Relaxed structures: In0.625Ga0.375As0.8125P0.1875/InAs0.1875P0.8125 on InP(001)

Each layer is strained to the substrate's lattice, and an alloy is one quasirandom cell.

A superlattice of the two layers (As24Ga9In39P24), relaxed in r2SCAN:
96
Lattice="8.3226 0 0 0 8.3226 0 0 0 35.5455" pbc="T T T"
Ga 4.176 4.222 0.737
In 8.306 4.236 0.786
In 8.28 8.227 0.822
In 4.199 8.264 0.8
As 2.193 4.274 2.205
As 6.126 4.267 2.234
As 2.081 8.2 2.336
P 6.237 8.192 2.339
In 2.126 2.114 3.688
In 6.198 2.059 3.663
Ga 2.077 6.196 3.745
Ga 6.244 6.242 3.713
P 8.316 6.142 5.01
As 4.166 6.242 5.134
As 8.316 2.178 5.158
As 4.168 2.069 5.296
Ga 8.314 4.238 6.472
In 0.002 8.249 6.513
Ga 4.167 4.2 6.557
Ga 4.16 8.275 6.576
As 2.06 4.193 7.872
As 6.261 4.194 7.872
As 2.173 8.305 7.994
As 6.15 8.305 7.993
In 2.115 2.123 9.501
In 6.207 2.13 9.493
In 2.075 6.212 9.535
In 6.246 6.206 9.529
As 8.318 2.066 11.026
P 8.318 6.249 10.976
As 4.165 6.139 11.099
As 4.166 2.196 11.165
In 0.004 4.227 12.496
In 8.282 8.246 12.538
Ga 4.162 4.216 12.596
In 4.202 8.286 12.596
As 2.147 4.271 14.02
As 6.179 4.265 14.004
As 2.06 8.22 14.092
P 6.264 8.21 14.093
In 6.238 2.061 15.443
In 2.088 2.1 15.497
Ga 2.039 6.232 15.521
Ga 6.283 6.258 15.468
As 4.176 6.241 16.82
P 8.307 6.222 16.817
As 4.181 2.085 17.028
As 8.306 2.102 17.01
In 8.28 8.235 18.42
In 4.169 4.23 18.499
In 8.315 4.255 18.476
In 4.206 8.257 18.481
P 2.078 4.21 19.961
P 6.245 4.207 19.964
As 2.068 8.279 19.969
P 6.256 8.278 19.975
In 2.113 2.125 21.43
In 6.216 2.091 21.386
In 2.08 6.202 21.543
In 6.244 6.232 21.497
P 4.179 2.098 22.928
As 8.311 2.096 22.947
P 4.177 6.227 22.984
P 8.308 6.222 22.989
In 4.203 0.013 24.411
In 4.17 4.15 24.462
In 8.317 4.189 24.508
In 8.282 8.289 24.456
P 2.091 4.164 25.958
P 6.234 4.163 25.959
As 2.091 8.321 25.954
P 6.232 8.319 25.957
In 6.245 2.085 27.425
In 6.239 6.235 27.436
In 2.077 2.119 27.472
In 2.083 6.204 27.482
P 4.176 2.095 28.911
P 8.308 2.087 28.929
P 4.176 6.225 28.925
P 8.308 6.233 28.943
In 4.199 0.001 30.356
In 8.282 0.008 30.409
In 4.168 4.157 30.407
In 8.315 4.15 30.427
As 2.108 0.011 31.909
P 6.211 0.009 31.905
P 2.091 4.148 31.888
P 6.231 4.147 31.888
In 6.217 6.225 33.348
In 2.152 2.13 33.441
In 6.173 2.093 33.389
In 2.102 6.191 33.399
P 8.304 6.241 34.794
As 8.306 2.063 34.895
P 4.177 6.149 34.883
P 4.181 2.174 35.005
